Relaxed structures: Fm-3m NdTe(100) on Fm-3m LaS(100)

4 cells of NdTe(100) on 5 of LaS(100), with [01-1] along [01-3]; the film is strained by +3.5% and +3.5% in the plane and −0.8% along its normal. The learned potential PET-MAD placed the film on the substrate, for up to three pairs of terminations. DFT then relaxed up to 6 Å on each side of the interface, with the rest of the substrate held and the rest of the film rigid, and the same atoms of each slab alone.

The interface (20 La, 16 Nd, 20 S and 16 Te atoms), relaxed in r2SCAN+rVV10:
72
Lattice="4.1477 8.2953 0 -8.2953 4.1477 0 0 0 35.84" pbc="T T F"
S -0.001 0.006 6.953
S -4.149 4.153 6.953
S -0.001 4.153 6.953
S -4.149 8.301 6.953
S -0.001 8.301 6.953
La -2.076 2.08 7.2
La -6.224 6.227 7.2
La -2.076 6.227 7.2
La 2.072 6.227 7.2
La -2.076 10.375 7.2
La 0 0.004 9.998
S -2.076 2.078 10.007
La -4.148 4.152 9.998
La 0 4.152 9.998
S -6.223 6.226 10.007
S -2.076 6.226 10.007
S 2.072 6.226 10.007
La -4.148 8.3 9.998
La 0 8.3 9.998
S -2.076 10.374 10.007
La -2.068 2.09 12.945
S -0.003 4.149 12.939
S -4.149 4.154 12.943
La -2.076 6.223 12.852
S -8.287 4.156 12.97
La -6.198 6.23 12.97
La 2.069 6.228 12.99
S -4.139 8.307 12.959
S 0.008 8.295 12.966
La -2.072 10.361 13.008
S -2.072 6.201 15.639
S -1.954 2.113 15.872
La -4.096 4.007 15.877
La -8.283 4.166 15.934
La 0.155 4.218 15.868
S -6.157 6.118 15.939
La -4.247 8.261 15.901
La -0.079 8.39 15.912
S 2.037 6.369 15.968
S -2.194 10.33 16.006
Te -3.95 2.225 18.891
Te -6.032 8.371 18.893
Te -1.877 6.508 18.997
Nd -2.831 9.695 19.043
Te -8.159 4.417 19.119
Nd 1.343 7.198 19.099
Nd -1.02 3.332 19.226
Nd -5.038 5.397 19.162
Nd -3.959 2.344 22.076
Nd -1.844 6.464 22.109
Nd -6.048 8.555 22.071
Nd -8.07 4.393 22.215
Te -4.964 5.45 22.231
Te 1.24 7.539 22.204
Te -2.919 9.557 22.186
Te -0.828 3.353 22.262
Te -3.914 2.353 25.249
Te -8.062 4.427 25.249
Te -1.84 6.501 25.249
Te -5.988 8.575 25.249
Nd -0.806 3.389 25.384
Nd -4.954 5.463 25.384
Nd 1.268 7.537 25.384
Nd -2.88 9.611 25.384
Nd -3.914 2.344 28.315
Nd -8.061 4.418 28.315
Nd -1.84 6.492 28.315
Nd -5.988 8.566 28.315
Te -0.8 3.381 28.706
Te -4.948 5.455 28.706
Te 1.273 7.529 28.706
Te -2.874 9.602 28.706

The strained slab of Fm-3m NdTe(100) alone (16 Nd and 16 Te atoms), relaxed in r2SCAN+rVV10:
32
Lattice="4.1477 8.2953 0 -8.2953 4.1477 0 0 0 23.04" pbc="T T F"
Te -3.916 2.366 6.634
Te -8.069 4.461 6.633
Te -1.848 6.535 6.633
Te -5.99 8.588 6.635
Nd -0.812 3.421 7.09
Nd -4.951 5.479 7.089
Nd 1.27 7.554 7.089
Nd -2.886 9.643 7.09
Nd -3.933 2.441 9.861
Nd -8.059 4.394 9.861
Nd -1.837 6.468 9.861
Nd -6.007 8.663 9.862
Te -0.792 3.378 10.083
Te -4.979 5.531 10.083
Te 1.243 7.605 10.082
Te -2.866 9.6 10.083
Te -3.926 2.387 13.063
Te -8.074 4.461 13.063
Te -1.852 6.535 13.063
Te -6 8.609 13.063
Nd -0.818 3.423 13.198
Nd -4.966 5.497 13.198
Nd 1.256 7.571 13.198
Nd -2.892 9.645 13.198
Nd -3.926 2.378 16.13
Nd -8.073 4.452 16.13
Nd -1.852 6.526 16.13
Nd -6 8.6 16.13
Te -0.812 3.415 16.52
Te -4.96 5.489 16.52
Te 1.261 7.563 16.52
Te -2.886 9.636 16.52
